Relaxed structures from a DFT study of interstitial O near the interface of amorphous Al2O3 on amorphous InGaZn4O7

They can include metastable forms and reference structures, such as a clean host or a free molecule. Learned potentials proposed many of the starting structures, and made any amorphous part.

A periodic cell (Al52Ga11In11O156Zn44), relaxed in r2SCAN:
274
Lattice="11 0 0 0 11 0 0 0 25.5228" pbc="T T T"
Zn 3.578 4.381 0.037
Al 3.624 1.335 0.051
O 8.564 7.722 0.147
Zn 0.556 1.306 0.179
O 5.535 3.883 0.166
Al 10.683 4.559 0.347
Zn 2.247 6.951 0.384
Zn 10.518 7.887 0.437
Zn 5.094 8.611 0.374
Ga 6.658 0.476 0.492
O 7.011 9.706 0.569
In 7.558 5.777 0.654
O 3.217 8.821 0.791
Zn 8.64 2.273 1.419
O 3.002 5.575 1.437
O 6.019 7.165 1.414
O 3.959 1.854 1.71
O 10.445 1.525 1.825
O 6.886 1.336 2.104
O 7.777 3.94 2.07
O 10.866 4.436 2.139
O 0.897 7.575 2.078
In 7.771 8.409 2.089
In 5.712 3.155 2.268
Zn 4.478 6.481 2.375
O 8.713 6.558 2.535
Zn 1.366 5.675 2.581
Zn 2.394 8.859 2.644
Zn 10.77 10.845 2.76
O 9.575 9.322 2.903
O 1.709 10.645 3.03
Ga 3.085 0.914 3.068
Zn 0.382 2.736 3.144
O 4.909 4.839 3.313
Zn 10.514 7.65 3.525
In 8.989 4.788 3.62
O 3.826 7.859 3.628
O 6.984 9.521 3.626
Zn 6.345 0.54 3.798
O 2.188 2.383 3.846
O 4.447 10.915 3.784
O 5.459 2.44 4.394
O 1.969 5.429 4.432
Zn 5.303 8.898 4.435
Ga 8.688 9.968 4.553
O 10.322 0.116 4.746
O 10.242 3.309 4.699
In 3.456 3.837 4.677
Zn 5.797 5.734 4.801
O 0.964 8.335 4.823
O 9.997 6.242 5.018
Zn 2.635 7.253 5.087
Zn 1.053 10.283 5.224
O 7.704 0.396 5.286
O 7.614 4.97 5.258
O 6.406 7.347 5.571
Zn 4.434 0.496 5.669
Zn 9.458 1.596 5.735
O 8.981 8.592 5.734
In 0.421 4.764 5.773
Ga 8.18 6.829 5.909
O 2.575 0.157 6.114
In 6.469 3.218 6.128
O 4.731 4.649 6.071
O 5.168 9.733 6.188
O 2.024 3.627 6.617
In 10.794 7.911 6.583
Zn 1.856 1.719 6.812
O 3.316 7.686 6.833
Zn 6.75 10.768 6.897
O 8.192 2.339 7.018
O 5.464 1.433 7.106
Zn 5.421 8.137 7.248
O 10.968 1.365 7.296
O 0.638 6.151 7.391
O 0.816 9.517 7.361
Zn 2.878 9.542 7.382
O 8.801 6.911 7.73
Zn 4.751 5.061 7.962
O 0.006 2.621 8.124
O 6.374 4.034 8.157
Zn 2.432 6.715 8.24
Zn 9.228 3.133 8.392
O 6.823 9.602 8.428
Ga 1.905 3.818 8.546
O 5.615 6.743 8.545
Zn 4.201 1.117 8.577
Zn 0.174 10.821 8.607
Zn 6.795 2.264 8.769
O 2.59 2.125 8.887
Zn 7.309 5.711 8.865
O 3.873 10.239 8.907
Zn 10.319 5.807 8.987
O 3.216 5.058 9.084
In 8.438 8.536 9.21
O 8.795 4.631 9.443
O 0.643 4.498 9.649
O 9.57 10.242 9.612
O 2.341 7.725 9.831
O 5.592 1.355 9.994
O 8.411 2.111 10.025
Zn 5.733 10.203 10.069
O 1.202 10.982 10.234
O 10.378 7.297 10.252
Zn 5.523 7.288 10.405
O 7.523 7.142 10.454
Ga 8.584 0.438 10.75
In 2.857 9.605 10.694
In 2.146 1.724 10.979
Ga 1.054 7.282 11.038
Ga 8.397 3.718 11.139
Zn 3.437 5.137 11.159
O 4.777 8.861 11.253
O 7.256 10.345 11.286
Ga 5.385 2.497 11.413
O 6.569 3.932 11.354
Zn 10.794 10.018 11.394
Zn 0.423 4.456 11.548
O 3.688 3.217 11.563
O 3.446 0.32 11.839
Zn 8.956 6.98 11.779
O 9.583 4.982 11.893
O 4.91 6.159 11.94
O 1.195 8.837 12.028
O 9.802 0.497 12.109
O 1.724 5.857 12.102
O 0.734 2.674 12.189
O 9.413 8.695 12.661
Zn 6.438 5.335 12.779
O 8.434 2.652 12.871
Zn 4.729 7.859 12.987
Zn 7.745 9.62 13.005
O 5.624 1.63 13.133
Ga 10.172 2.012 13.132
Al 4.101 0.552 13.428
O 7.972 6.267 13.622
Zn 0.034 8.603 13.685
Zn 9.635 5.32 13.843
O 3.02 7.566 13.901
Zn 4.284 3.297 14.03
Al 2.011 6.108 14.02
Ga 7.095 2.435 14.112
O 6.332 8.355 14.097
Zn 1.564 2.688 14.157
O 2.7 4.449 14.237
O 0.216 6.694 14.249
O 3.188 1.683 14.317
O 6.17 4.087 14.326
O 4.223 10.011 14.344
O 0.17 1.259 14.425
O 10.496 3.744 14.393
O 7.213 10.662 14.594
O 1.242 9.647 14.84
Al 7.546 7.346 14.983
Al 2.863 8.95 14.96
Al 5.787 9.786 15.246
Al 0.359 0.009 15.56
O 7.793 1.906 15.759
O 9.02 7.836 15.859
Al 8.128 0.198 15.972
O 4.336 5.706 16.004
O 1.831 6.035 16.007
O 9.708 10.428 15.959
O 4.581 3.261 16.145
Al 10.74 3.776 16.111
Al 2.954 4.445 16.14
Al 5.882 4.785 16.051
Al 0.193 6.722 16.07
O 6.802 6.386 16.235
O 1.476 3.266 16.258
O 5.325 0.176 16.548
O 10.098 5.427 16.589
O 3.184 8.439 16.605
O 6.36 8.912 16.691
O 7.387 4.166 16.974
Al 9.719 8.974 16.973
O 0.897 0.54 17.068
Al 4.825 1.798 17.091
O 0.323 8.206 17.076
O 9.838 2.865 17.247
Al 3.489 6.502 17.397
Al 1.607 2.006 17.529
Al 7.948 2.542 17.525
Al 8.531 5.387 17.533
O 7.731 0.029 17.72
Al 6.405 7.467 17.792
Al 1.916 8.664 17.84
O 3.277 1.543 17.934
O 3.06 4.727 17.93
Al 6.072 10.257 17.97
O 6.154 2.34 18.196
O 5.005 6.566 18.433
O 7.765 6.61 18.573
O 2.407 7.201 18.629
O 9.469 9.438 18.673
O 2.212 10.047 18.849
O 1.082 2.941 18.93
O 8.768 1.911 19.105
Al 10.184 3.079 19.105
O 9.16 4.583 19.087
O 5.974 8.83 19.073
Al 8.931 0.148 19.239
O 5.081 0.14 19.323
Al 3.321 0.358 19.253
Al 2.501 4.183 19.484
Al 5.732 3.091 19.717
O 3.933 3.093 20.103
O 6.443 4.687 20.051
O 1.126 5.293 20.074
Al 8.174 5.626 20.149
Al 5.181 5.927 20.069
Al 9.997 8.505 20.062
O 0.724 8.412 20.151
O 10.672 0.256 20.265
Al 2.014 6.96 20.337
Al 1.178 10.147 20.427
O 9.337 6.99 20.464
O 3.562 5.569 20.636
Al 5.033 8.639 20.565
O 7.751 10.801 20.559
O 2.444 0.428 20.8
Al 6.099 0.337 20.855
O 10.518 3.031 20.949
O 3.305 8.33 20.983
O 5.903 2.061 21.146
O 5.849 7.151 21.181
Al 0.563 4.359 21.428
O 9.523 9.183 21.648
Al 10.74 1.429 21.671
O 5.295 9.979 21.66
Al 4.253 2.617 21.845
O 2.179 3.751 22.047
O 8.371 5.54 22.022
O 1.829 6.633 22.147
Al 9.033 7.288 22.189
Al 8.402 10.474 22.229
O 0.952 10.06 22.367
O 9.233 1.117 22.525
Al 3.281 5.324 22.507
Al 2.349 0.308 22.592
O 3.961 1.137 22.779
O 4.708 4.069 22.813
Al 2.973 8.058 22.756
O 1.063 1.606 22.945
O 6.837 0.309 23.006
O 10.784 4.807 22.971
O 7.63 7.932 22.991
Al 5.973 7.206 23.073
O 4.21 6.814 23.16
Al 8.953 4.569 23.337
O 10.437 7.484 23.281
O 7.551 3.366 23.39
Al 10.617 9.302 23.379
Al 5.069 10.553 23.388
Al 7.9 1.649 23.55
O 3.258 9.832 23.495
Al 0.819 6.345 23.667
Al 1.649 3.252 23.778
O 8.965 9.935 23.899
Al 6.04 4.204 23.989
O 2.28 5.077 24.093
O 5.753 8.851 24.09
O 6.54 5.866 24.193
O 1.941 7.849 24.24
Al 7.701 8.869 24.545
O 3.028 2.724 24.764
Al 2.128 9.552 25.023
O 5.051 0.399 25.089
O 0.399 3.142 25.109
O 9.073 4.704 25.125
O 0.3 9.529 25.096
O 8.031 1.461 25.274
O 0.339 6.127 25.433
O 2.183 0.304 25.507

A periodic cell (Al52Ga11In11O156Zn44), relaxed in r2SCAN:
274
Lattice="11 0 0 0 11 0 0 0 25.5228" pbc="T T T"
O 2.183 0.299 0.04
Al 3.627 1.329 0.098
Zn 3.571 4.361 0.075
Zn 0.568 1.327 0.222
O 5.514 3.869 0.18
O 8.586 7.748 0.183
Al 10.666 4.564 0.335
Zn 2.309 6.929 0.346
Zn 5.099 8.594 0.393
Ga 6.674 0.473 0.459
Zn 10.543 7.893 0.458
O 7.014 9.698 0.583
In 7.561 5.808 0.675
O 3.213 8.81 0.798
Zn 8.636 2.263 1.415
O 3.008 5.586 1.467
O 5.999 7.184 1.474
O 3.979 1.85 1.751
O 10.448 1.529 1.854
O 7.767 3.957 2.021
O 6.919 1.311 2.055
O 10.815 4.447 2.117
O 0.867 7.619 2.098
In 7.787 8.451 2.139
In 5.735 3.156 2.302
Zn 1.304 5.689 2.525
Zn 4.486 6.438 2.456
O 8.624 6.561 2.548
Zn 2.406 8.852 2.658
Zn 10.803 10.886 2.821
O 9.614 9.327 3.015
O 1.757 10.654 3.112
Ga 3.088 0.996 3.152
Zn 0.328 2.804 3.19
O 4.844 4.775 3.439
In 8.85 4.803 3.644
Zn 10.595 7.68 3.606
O 3.842 7.892 3.662
O 7.034 9.622 3.685
Zn 6.475 0.58 3.831
O 2.154 2.471 3.843
O 4.481 0.076 3.928
O 6.009 2.418 4.293
O 1.737 5.496 4.401
Zn 5.301 8.985 4.423
Ga 8.781 10.007 4.647
O 10.123 3.382 4.705
O 10.405 0.176 4.803
In 3.25 4.021 4.828
Zn 5.683 5.824 4.903
O 1.062 8.344 4.922
O 9.866 6.359 5.032
Zn 2.76 7.233 5.228
Zn 1.165 10.333 5.214
O 7.475 5.048 5.302
O 7.845 0.408 5.457
O 6.414 7.458 5.603
Zn 4.452 0.579 5.811
In 0.241 4.888 5.77
Zn 9.506 1.575 5.937
O 3.99 5.779 5.933
O 8.987 8.695 5.925
Ga 8.156 6.908 5.951
In 6.566 3.15 6.129
O 2.554 0.33 6.202
O 5.2 9.776 6.184
O 4.409 3.4 6.436
O 1.648 3.651 6.68
In 10.84 8.03 6.654
Zn 1.551 1.71 6.974
O 3.277 8.031 6.974
Zn 6.825 10.667 6.952
O 5.689 1.3 7.183
O 8.3 2.536 7.172
Zn 5.34 8.199 7.278
O 0.6 6.243 7.448
O 0.757 9.668 7.442
Zn 2.758 9.794 7.54
O 10.744 1.544 7.596
Zn 4.67 5.003 7.647
O 8.715 6.856 7.774
O 6.315 4.115 8.118
Zn 2.481 6.821 8.22
Ga 1.983 3.876 8.507
O 5.484 6.674 8.453
O 6.718 9.441 8.456
Zn 4.297 1.301 8.56
Zn 9.76 2.922 8.578
Zn 0.009 10.935 8.668
Zn 7.006 2.377 8.757
Zn 7.309 5.65 8.829
O 2.582 2.156 8.873
Zn 10.254 5.753 8.938
O 3.184 5.134 9.05
O 3.881 10.41 8.997
In 8.407 8.466 9.224
O 0.419 4.064 9.436
O 8.806 4.495 9.367
O 9.482 10.185 9.686
O 2.299 7.771 9.842
O 5.72 1.453 9.953
O 8.565 2.066 10.068
Zn 5.669 10.232 10.066
O 10.355 7.214 10.229
O 1.151 -0.001 10.268
Zn 5.459 7.217 10.327
O 7.466 7.043 10.425
In 2.828 9.623 10.716
Ga 8.52 0.405 10.826
In 2.161 1.722 10.96
Ga 1.016 7.294 11.033
Ga 8.421 3.708 11.106
Zn 3.443 5.125 11.146
O 4.749 8.804 11.202
O 6.6 3.943 11.338
O 7.147 10.358 11.328
Ga 5.412 2.515 11.399
Zn 0.406 4.411 11.395
Zn 10.768 10.034 11.42
O 3.698 3.212 11.509
O 3.471 0.321 11.833
Zn 8.919 6.939 11.761
O 9.605 4.97 11.85
O 4.905 6.14 11.919
O 1.682 5.805 12.012
O 1.15 8.831 12.039
O 0.713 2.664 12.147
O 9.722 0.434 12.206
O 9.361 8.652 12.636
Zn 6.443 5.329 12.76
O 8.441 2.67 12.873
Zn 4.725 7.846 12.956
Zn 7.712 9.592 13.015
O 5.627 1.647 13.128
Ga 10.168 2.001 13.13
Al 4.114 0.55 13.427
O 7.98 6.241 13.609
Zn 10.974 8.591 13.686
Zn 9.648 5.287 13.804
O 2.998 7.543 13.855
Zn 4.296 3.287 14.046
Al 1.988 6.085 13.996
Ga 7.102 2.447 14.11
Zn 1.564 2.691 14.132
O 6.316 8.325 14.096
O 2.705 4.441 14.204
O 0.199 6.678 14.209
O 3.19 1.681 14.303
O 6.17 4.095 14.322
O 4.212 9.994 14.331
O 0.201 1.244 14.396
O 10.51 3.726 14.385
O 7.191 10.639 14.598
O 1.22 9.618 14.824
Al 2.844 8.921 14.931
Al 7.552 7.324 14.969
Al 5.769 9.764 15.254
Al 0.359 -0.001 15.542
O 7.79 1.895 15.751
O 9.037 7.831 15.827
O 9.703 10.425 15.944
Al 8.117 0.186 15.964
O 4.33 5.704 15.997
O 1.801 6.011 15.963
Al 0.17 6.717 16.039
O 4.582 3.258 16.143
Al 10.746 3.772 16.105
Al 2.941 4.451 16.127
Al 5.88 4.783 16.05
O 1.482 3.258 16.244
O 6.808 6.379 16.231
O 5.313 0.162 16.551
O 10.088 5.419 16.573
O 3.174 8.415 16.579
O 6.361 8.903 16.696
O 0.902 0.532 17.047
O 7.384 4.155 16.97
Al 9.721 8.969 16.962
Al 4.824 1.791 17.09
O 0.321 8.191 17.063
O 9.84 2.86 17.238
Al 3.507 6.495 17.406
Al 1.609 1.997 17.516
Al 7.949 2.531 17.52
Al 8.532 5.373 17.531
O 7.727 0.024 17.714
Al 6.412 7.461 17.796
Al 1.915 8.652 17.826
O 3.277 1.538 17.932
O 3.05 4.731 17.917
Al 6.071 10.252 17.978
O 6.153 2.333 18.192
O 5.019 6.548 18.433
O 7.776 6.606 18.566
O 2.417 7.197 18.626
O 9.466 9.429 18.662
O 2.213 10.036 18.834
O 1.084 2.936 18.913
O 8.772 1.904 19.097
Al 10.189 3.072 19.1
O 9.163 4.575 19.083
O 5.968 8.82 19.075
Al 8.93 0.141 19.237
Al 3.321 0.347 19.247
O 5.081 0.134 19.33
Al 2.499 4.179 19.473
Al 5.734 3.091 19.711
O 6.449 4.685 20.047
O 3.933 3.101 20.098
O 1.132 5.286 20.073
Al 8.18 5.62 20.148
Al 5.187 5.925 20.081
O 0.723 8.404 20.139
Al 9.995 8.496 20.055
O 10.67 0.248 20.255
Al 2.02 6.954 20.337
Al 1.177 10.137 20.419
O 9.344 6.98 20.464
O 3.565 5.574 20.639
Al 5.032 8.638 20.572
O 7.745 10.796 20.551
O 2.439 0.419 20.788
Al 6.097 0.339 20.872
O 10.53 3.026 20.941
O 3.3 8.332 20.983
O 5.904 2.067 21.142
O 5.85 7.153 21.191
Al 0.569 4.357 21.433
O 9.511 9.175 21.638
Al 10.745 1.423 21.665
O 5.29 9.975 21.668
Al 4.255 2.626 21.844
O 8.359 5.543 22.019
O 2.183 3.752 22.059
O 1.827 6.63 22.15
Al 9.03 7.291 22.188
Al 8.402 10.474 22.223
O 0.948 10.054 22.355
O 9.23 1.118 22.504
Al 3.283 5.326 22.518
Al 2.349 0.307 22.581
O 3.96 1.14 22.763
O 4.71 4.074 22.82
Al 2.965 8.065 22.756
O 1.067 1.6 22.939
O 6.832 0.318 22.989
O 10.779 4.816 22.965
O 7.633 7.919 23.016
Al 5.969 7.211 23.09
O 4.205 6.824 23.165
Al 8.945 4.579 23.334
O 10.435 7.487 23.282
O 7.542 3.377 23.392
Al 10.618 9.303 23.383
Al 5.061 10.556 23.395
Al 7.901 1.66 23.53
O 3.248 9.843 23.502
Al 0.813 6.346 23.67
Al 1.654 3.241 23.788
O 8.963 9.937 23.891
Al 6.031 4.207 24.014
O 2.288 5.075 24.108
O 5.751 8.856 24.103
O 6.519 5.875 24.225
O 1.938 7.855 24.239
Al 7.714 8.867 24.563
O 3.016 2.706 24.793
Al 2.124 9.558 25.039
O 5.048 0.404 25.087
O 0.384 3.143 25.098
O 9.067 4.743 25.108
O 0.3 9.535 25.092
O 8.057 1.453 25.245
O 0.357 6.13 25.445

A periodic cell (Al52Ga11In11O156Zn44), relaxed in r2SCAN:
274
Lattice="11 0 0 0 11 0 0 0 25.5228" pbc="T T T"
O 2.203 0.289 0.078
Al 3.64 1.332 0.123
O 5.488 3.817 0.142
Zn 3.57 4.345 0.073
Zn 0.578 1.314 0.22
O 8.623 7.741 0.235
Al 10.694 4.551 0.303
Zn 2.343 6.909 0.336
Ga 6.674 0.446 0.449
Zn 5.11 8.583 0.407
Zn 10.589 7.891 0.464
In 7.619 5.821 0.642
O 7.03 9.676 0.601
O 3.221 8.786 0.823
Zn 8.645 2.249 1.368
O 3.046 5.584 1.476
O 6.035 7.169 1.475
O 10.429 1.479 1.836
O 4.003 1.883 1.771
O 7.799 4.003 1.825
O 6.887 1.329 2.018
O 10.883 4.409 2.058
O 0.85 7.594 2.108
In 7.784 8.415 2.185
In 5.798 3.198 2.26
Zn 1.311 5.664 2.506
Zn 4.525 6.431 2.472
O 8.635 6.511 2.704
Zn 2.381 8.793 2.707
Zn 10.84 10.853 2.827
O 9.626 9.302 3.03
Zn 0.266 2.804 3.147
O 1.828 10.649 3.127
Ga 3.111 1.038 3.18
O 4.905 4.76 3.451
Zn 10.472 7.532 3.538
In 8.545 4.596 3.73
O 3.897 7.897 3.695
O 7.051 9.653 3.686
O 2.065 2.457 3.801
Zn 6.628 0.752 3.865
O 4.634 0.294 3.972
O 7.021 2.813 4.125
O 1.753 5.514 4.399
Zn 5.328 9.065 4.447
Ga 8.793 10.007 4.647
O 10.088 3.403 4.708
O 10.408 0.175 4.802
In 3.203 3.981 4.781
O 1.096 8.355 4.873
Zn 5.631 5.884 4.976
O 9.889 6.439 5.159
Zn 2.788 7.183 5.229
Zn 1.193 10.318 5.173
O 7.444 5.218 5.449
O 7.837 0.405 5.47
O 4.51 2.665 5.626
In 0.228 4.897 5.741
O 6.333 7.569 5.661
Zn 4.48 0.753 5.862
Zn 9.478 1.618 5.899
O 4.016 5.532 6.005
Ga 8.114 6.981 5.998
O 8.936 8.756 5.995
In 6.545 3.204 6.105
O 2.554 0.306 6.206
O 5.095 9.91 6.21
In 10.839 8.013 6.554
O 1.68 3.649 6.655
Zn 1.532 1.701 6.928
O 3.317 7.964 6.996
Zn 6.854 10.667 6.96
O 8.28 2.558 7.18
O 5.758 1.292 7.334
Zn 5.32 8.281 7.324
O 0.579 6.233 7.463
O 0.784 9.579 7.48
Zn 2.776 9.767 7.499
O 10.728 1.527 7.57
Zn 4.596 5.206 7.823
O 8.652 6.872 7.822
O 6.141 4.087 8.039
Zn 2.35 6.856 8.24
Ga 1.927 3.881 8.498
O 5.557 6.776 8.537
O 6.679 9.454 8.451
Zn 4.266 1.262 8.631
Zn 9.726 2.917 8.559
Zn 0.011 10.901 8.626
Zn 6.951 2.354 8.724
Zn 7.228 5.632 8.805
O 2.573 2.171 8.859
Zn 10.18 5.774 8.919
O 3.865 10.375 9.005
O 3.088 5.155 9.104
In 8.375 8.472 9.236
O 8.713 4.514 9.345
O 0.342 4.039 9.402
O 9.467 10.191 9.662
O 2.323 7.761 9.888
O 5.697 1.454 9.999
O 8.517 2.08 10.044
Zn 5.653 10.239 10.09
O 1.135 0.007 10.247
O 10.357 7.196 10.248
Zn 5.476 7.28 10.407
O 7.464 7.066 10.476
In 2.807 9.632 10.734
Ga 8.513 0.417 10.802
In 2.131 1.732 10.954
Ga 8.376 3.715 11.091
Ga 1.009 7.296 11.051
Zn 3.417 5.139 11.186
O 6.561 3.965 11.336
O 4.734 8.851 11.265
O 7.16 10.344 11.308
Ga 5.38 2.536 11.423
Zn 0.373 4.418 11.365
Zn 10.749 10.038 11.403
O 3.665 3.221 11.512
O 3.434 0.339 11.845
O 9.575 4.955 11.836
Zn 8.924 6.949 11.774
O 4.884 6.155 11.948
O 1.65 5.797 12.025
O 1.133 8.847 12.04
O 0.697 2.683 12.142
O 9.722 0.461 12.171
O 9.359 8.677 12.636
Zn 6.433 5.343 12.771
O 8.413 2.668 12.862
Zn 4.704 7.851 12.997
Zn 7.697 9.595 13.01
O 5.602 1.655 13.143
Ga 10.151 2.017 13.122
Al 4.09 0.551 13.438
O 7.978 6.249 13.613
Zn 10.967 8.606 13.69
Zn 9.636 5.279 13.793
O 2.966 7.544 13.859
Al 1.959 6.081 13.999
Ga 7.09 2.451 14.114
Zn 1.554 2.692 14.124
Zn 4.287 3.281 14.073
O 6.314 8.328 14.105
O 2.698 4.441 14.201
O 0.17 6.684 14.196
O 3.174 1.677 14.33
O 6.165 4.101 14.326
O 4.202 9.991 14.339
O 0.188 1.24 14.377
O 10.491 3.719 14.381
O 7.182 10.645 14.594
O 1.213 9.623 14.832
Al 2.831 8.919 14.941
Al 7.552 7.327 14.978
Al 5.764 9.768 15.26
Al 0.349 0.008 15.538
O 7.786 1.897 15.75
O 9.047 7.824 15.83
O 1.764 6.002 15.944
O 9.696 10.423 15.939
Al 8.111 0.186 15.962
O 4.32 5.712 15.994
Al 0.136 6.723 16.027
Al 10.737 3.772 16.102
Al 2.918 4.467 16.122
Al 5.872 4.785 16.056
O 1.472 3.259 16.24
O 4.583 3.263 16.15
O 6.804 6.38 16.234
O 5.313 0.16 16.554
O 10.072 5.414 16.565
O 3.172 8.404 16.583
O 6.372 8.905 16.698
O 0.888 0.541 17.044
O 7.377 4.154 16.975
Al 9.722 8.972 16.964
Al 4.824 1.791 17.092
O 0.317 8.187 17.064
O 9.835 2.856 17.236
Al 3.524 6.498 17.418
Al 1.609 1.998 17.512
Al 7.947 2.528 17.522
Al 8.529 5.366 17.533
O 7.729 0.028 17.714
Al 6.42 7.463 17.801
Al 1.909 8.641 17.83
O 3.275 1.532 17.927
O 3.045 4.738 17.909
Al 6.075 10.254 17.984
O 6.155 2.327 18.192
O 5.033 6.542 18.438
O 7.785 6.606 18.567
O 2.427 7.194 18.63
O 9.463 9.427 18.663
O 2.21 10.034 18.822
O 1.087 2.937 18.91
O 8.773 1.902 19.1
Al 10.19 3.067 19.098
O 9.169 4.572 19.081
O 5.972 8.817 19.075
Al 8.931 0.139 19.24
Al 3.324 0.339 19.241
O 5.083 0.129 19.334
Al 2.509 4.177 19.466
Al 5.742 3.088 19.712
O 6.46 4.681 20.045
O 3.941 3.101 20.084
O 1.146 5.282 20.07
Al 8.189 5.618 20.148
Al 5.202 5.922 20.09
O 0.727 8.399 20.129
Al 9.998 8.493 20.054
O 10.673 0.239 20.25
Al 2.03 6.95 20.34
Al 1.181 10.131 20.413
O 9.354 6.976 20.464
O 3.577 5.573 20.638
Al 5.04 8.633 20.576
O 7.746 10.79 20.553
O 2.445 0.41 20.78
Al 6.099 0.337 20.884
O 10.537 3.017 20.939
O 3.307 8.331 20.982
O 5.906 2.066 21.141
O 5.867 7.153 21.197
Al 0.588 4.341 21.421
O 9.509 9.165 21.638
Al 10.751 1.411 21.66
O 5.294 9.966 21.673
Al 4.249 2.626 21.836
O 2.204 3.733 22.048
O 8.363 5.538 22.01
O 1.842 6.628 22.149
Al 9.041 7.284 22.192
Al 8.405 10.464 22.227
O 0.958 10.04 22.345
O 9.236 1.106 22.5
Al 3.298 5.322 22.517
Al 2.36 0.295 22.573
O 3.966 1.134 22.753
O 4.721 4.072 22.806
Al 2.974 8.063 22.758
O 1.079 1.583 22.923
O 10.801 4.817 22.939
O 6.834 0.312 22.98
Al 5.979 7.207 23.104
O 7.653 7.892 23.052
O 4.215 6.822 23.163
Al 8.972 4.564 23.304
O 10.45 7.484 23.28
O 7.558 3.372 23.385
Al 10.633 9.297 23.385
Al 5.064 10.549 23.399
Al 7.903 1.654 23.518
O 3.254 9.841 23.508
Al 0.826 6.341 23.663
Al 1.663 3.219 23.775
O 8.973 9.924 23.896
Al 6.039 4.196 24.006
O 2.302 5.059 24.098
O 5.761 8.851 24.112
O 6.514 5.864 24.237
O 1.955 7.851 24.242
Al 7.738 8.853 24.59
O 3.007 2.685 24.797
O 5.044 0.389 25.091
O 0.37 3.113 25.055
O 9.114 4.776 25.053
O 0.321 9.537 25.09
Al 2.146 9.552 25.059
O 8.056 1.419 25.226
O 0.39 6.125 25.434
